Relaxed point defects in BaTe (Fm-3m)

Each is one defect in a periodic cell, named by the atoms that it adds and removes. Nearby atoms may have rearranged, and its site needn't be the most stable one. Unless it was free, the lattice is the bulk crystal's, which may come from another functional.

Ba in place of one Te atom (Ba28Te26, charge -1, atomic moments summing to 0.9 μB), loosely relaxed in r2SCAN:
54
Lattice="10.5948 0 -10.5948 0 10.5948 -10.5948 10.5948 10.5948 0" pbc="T T T"
Ba 10.602 10.603 -21.183
Ba 17.659 17.656 -21.183
Ba 13.837 13.671 -17.875
Te 10.682 10.677 -17.661
Te 17.677 17.679 -17.659
Ba 21.178 17.655 -17.657
Ba 17.659 21.181 -17.653
Ba 17.668 14.138 -17.631
Ba 10.582 3.535 -14.117
Te 10.6 7.066 -14.122
Ba 3.534 10.585 -14.113
Te 7.066 10.6 -14.123
Ba 10.607 10.606 -14.125
Te 14.118 10.596 -14.14
Ba 17.646 10.617 -14.14
Te 10.59 14.127 -14.125
Te 17.71 14.144 -14.072
Ba 14.169 14.151 -14.063
Te 14.127 17.68 -14.105
Ba 17.651 17.656 -14.13
Ba 7.068 3.535 -10.603
Te 7.062 7.064 -10.589
Ba 10.606 7.062 -10.568
Te 14.128 7.059 -10.599
Ba 7.056 10.612 -10.574
Te 10.596 10.598 -10.595
Ba 14.125 10.581 -10.613
Te 17.665 10.601 -10.588
Te 7.081 14.131 -10.619
Ba 10.582 14.13 -10.602
Te 14.121 14.118 -10.608
Te 10.605 17.669 -10.589
Ba 14.129 17.662 -10.609
Te 10.653 3.521 -10.536
Te 3.517 10.651 -10.522
Te 6.944 3.529 -7.06
Te 3.534 6.9 -7.066
Ba 7.063 7.063 -7.057
Te 10.552 7.1 -7.059
Te 7.054 10.582 -7.063
Ba 10.572 10.584 -7.063
Te 14.121 10.574 -7.061
Te 10.552 14.121 -7.061
Ba 14.056 14.051 -7.114
Ba 10.296 3.609 -7.026
Ba 14.12 7.137 -7.045
Ba 3.583 10.216 -7.023
Te 3.531 3.527 -3.636
Ba 7.06 3.537 -3.53
Ba 3.536 7.063 -3.527
Te 7.061 7.073 -3.53
Ba 10.602 7.066 -3.543
Te 10.6 10.608 -3.522
Ba 3.582 3.575 -0.286

Ba in place of one Te atom (Ba28Te26, charge -3, atomic moments summing to 0.3 μB), relaxed in r2SCAN:
54
Lattice="10.5948 0 -10.5948 0 10.5948 -10.5948 10.5948 10.5948 0" pbc="T T T"
Ba 10.595 10.598 -21.184
Ba 17.629 17.638 -21.176
Te 10.579 10.58 -17.676
Ba 14.121 14.055 -17.66
Te 17.66 17.658 -17.653
Ba 17.652 21.174 -17.658
Ba 10.604 10.597 -14.151
Te 10.588 7.054 -14.133
Te 7.057 10.584 -14.128
Te 14.125 10.579 -14.125
Ba 17.636 10.597 -14.142
Te 10.564 14.117 -14.112
Te 17.671 14.118 -14.108
Ba 21.177 14.118 -14.126
Ba 10.603 17.638 -14.15
Ba 17.637 17.639 -14.141
Te 14.125 17.661 -14.116
Ba 14.121 21.174 -14.127
Ba 14.121 14.121 -13.983
Te 10.562 3.521 -10.622
Ba 10.597 7.044 -10.589
Te 7.053 7.054 -10.596
Te 14.107 7.063 -10.614
Te 3.507 10.58 -10.607
Ba 7.032 10.598 -10.581
Te 10.583 10.585 -10.601
Ba 14.114 10.575 -10.606
Te 17.649 10.588 -10.596
Te 7.073 14.118 -10.619
Ba 10.581 14.119 -10.606
Te 14.111 14.113 -10.563
Ba 17.652 14.118 -10.602
Te 10.583 17.656 -10.601
Ba 14.114 17.655 -10.603
Te 7.017 3.52 -7.06
Ba 10.433 3.525 -7.075
Te 3.522 6.97 -7.069
Ba 7.056 7.058 -7.063
Te 10.572 7.062 -7.077
Ba 14.115 7.267 -7.068
Ba 3.521 10.342 -7.068
Te 7.057 10.58 -7.06
Ba 10.579 10.576 -7.07
Te 14.115 10.652 -7.07
Ba 7.207 14.12 -7.062
Te 10.623 14.112 -7.076
Ba 14.118 14.11 -7.067
Ba 10.583 17.654 -7.071
Te 3.528 3.521 -3.572
Ba 7.056 3.524 -3.533
Ba 3.526 7.059 -3.534
Te 7.056 7.058 -3.534
Te 10.587 10.588 -3.535
Ba 3.514 3.526 -0.152
